Relaxed point defects in ZrAs2 (Pnma)

Each is one defect in a periodic cell, named by the atoms that it adds and removes. Nearby atoms may have rearranged, and its site needn't be the most stable one. Unless it was free, the lattice is the bulk crystal's, which may come from another functional.

One interstitial H atom (As16HZr8), relaxed in r2SCAN with the lattice free:
25
Lattice="0 7.4311 0 6.8724 -3.7155 0.027 -6.9084 7.4311 -9.1854" pbc="T T T"
As -6.047 8.386 -8.805
As -6.03 12.102 -8.772
As -3.999 6.53 -7.824
As -3.999 10.242 -7.824
Zr -1.869 4.67 -7.679
Zr -1.772 8.386 -7.56
Zr 1.577 4.67 -6.062
Zr 1.595 8.386 -6.053
As -0.537 2.829 -5.917
As -0.537 6.512 -5.917
As -2.596 4.67 -4.983
As -2.61 8.386 -4.953
As 2.633 2.822 -4.201
As 2.633 6.519 -4.201
As 0.575 4.67 -3.242
As 0.582 8.386 -3.243
Zr -1.524 2.79 -3.114
Zr -1.524 6.551 -3.114
As 3.86 0.955 -1.674
Zr 1.858 2.846 -1.521
Zr 1.858 6.495 -1.521
As 4.03 4.67 -1.338
As 6.12 -0.904 -0.355
As 6.12 2.813 -0.355
H 4.161 0.955 -0.162
